Relaxed structures: AgLi2LaBi2

In AgLi2LaBi2, every Li atom was replaced by Cu, In or Hg. Each began in the structure of AgLi2LaBi2, and the atoms and the lattice relaxed within its symmetry.

AgLi2LaBi2 (P-3m1), relaxed in vdW-DF-C09 (SIESTA):
{"group": "P-3m1", "cell": {"a": 4.68, "c": 7.412}, "sites": [["Ag", "1a", 0, 0, 0], ["Bi", "2d", "1/3", "2/3", 0.7517], ["La", "1b", 0, 0, 0.5], ["Li", "2d", "1/3", "2/3", 0.1367]]}

AgCu2LaBi2 (P-3m1), relaxed in r2SCAN (GPAW):
{"group": "P-3m1", "cell": {"a": 4.576, "c": 7.554}, "sites": [["Ag", "1a", 0, 0, 0], ["Bi", "2d", "1/3", "2/3", 0.7577], ["Cu", "2d", "1/3", "2/3", 0.1454], ["La", "1b", 0, 0, 0.5]]}

AgCu2LaBi2 (P-3m1), relaxed in vdW-DF-C09 (SIESTA):
{"group": "P-3m1", "cell": {"a": 4.544, "c": 7.392}, "sites": [["Ag", "1a", 0, 0, 0], ["Bi", "2d", "1/3", "2/3", 0.7542], ["Cu", "2d", "1/3", "2/3", 0.1389], ["La", "1b", 0, 0, 0.5]]}

AgIn2LaBi2 (P-3m1), unstable to distortion according to a learned potential, relaxed in r2SCAN (GPAW):
{"group": "P-3m1", "cell": {"a": 5.348, "c": 6.841}, "sites": [["Ag", "1a", 0, 0, 0], ["Bi", "2d", "1/3", "2/3", 0.7682], ["In", "2d", "1/3", "2/3", 0.2154], ["La", "1b", 0, 0, 0.5]]}

AgIn2LaBi2 (P-3m1), unstable to distortion according to a learned potential, relaxed in vdW-DF-C09 (SIESTA):
{"group": "P-3m1", "cell": {"a": 5.24, "c": 6.808}, "sites": [["Ag", "1a", 0, 0, 0], ["Bi", "2d", "1/3", "2/3", 0.8169], ["In", "2d", "1/3", "2/3", 0.2827], ["La", "1b", 0, 0, 0.5]]}

AgHg2LaBi2 (P-3m1), relaxed in r2SCAN (GPAW):
{"group": "P-3m1", "cell": {"a": 5.062, "c": 7.375}, "sites": [["Ag", "1a", 0, 0, 0], ["Bi", "2d", "1/3", "2/3", 0.8274], ["Hg", "2d", "1/3", "2/3", 0.3071], ["La", "1b", 0, 0, 0.5]]}

AgHg2LaBi2 (P-3m1), relaxed in vdW-DF-C09 (SIESTA):
{"group": "P-3m1", "cell": {"a": 4.984, "c": 7.032}, "sites": [["Ag", "1a", 0, 0, 0], ["Bi", "2d", "1/3", "2/3", 0.8281], ["Hg", "2d", "1/3", "2/3", 0.3042], ["La", "1b", 0, 0, 0.5]]}

AgIn2LaBi2 (P-3m1), held on the lattice of AgLi2LaBi2, relaxed in PBEsol (VASP):
{"group": "P-3m1", "cell": {"a": 4.673, "c": 7.375}, "sites": [["Ag", "1a", 0, 0, 0], ["Bi", "2d", "1/3", "2/3", 0.697], ["In", "2d", "1/3", "2/3", 0.1336], ["La", "1b", 0, 0, 0.5]]}

AgIn2LaBi2 (P-3m1), held on the lattice of AgLi2LaBi2, relaxed in r2SCAN (GPAW):
{"group": "P-3m1", "cell": {"a": 4.743, "c": 7.556}, "sites": [["Ag", "1a", 0, 0, 0], ["Bi", "2d", "1/3", "2/3", 0.6965], ["In", "2d", "1/3", "2/3", 0.1303], ["La", "1b", 0, 0, 0.5]]}

AgIn2LaBi2 (P-3m1), held on the lattice of AgLi2LaBi2, relaxed in vdW-DF-C09 (SIESTA):
{"group": "P-3m1", "cell": {"a": 4.68, "c": 7.411}, "sites": [["Ag", "1a", 0, 0, 0], ["Bi", "2d", "1/3", "2/3", 0.6971], ["In", "2d", "1/3", "2/3", 0.1327], ["La", "1b", 0, 0, 0.5]]}
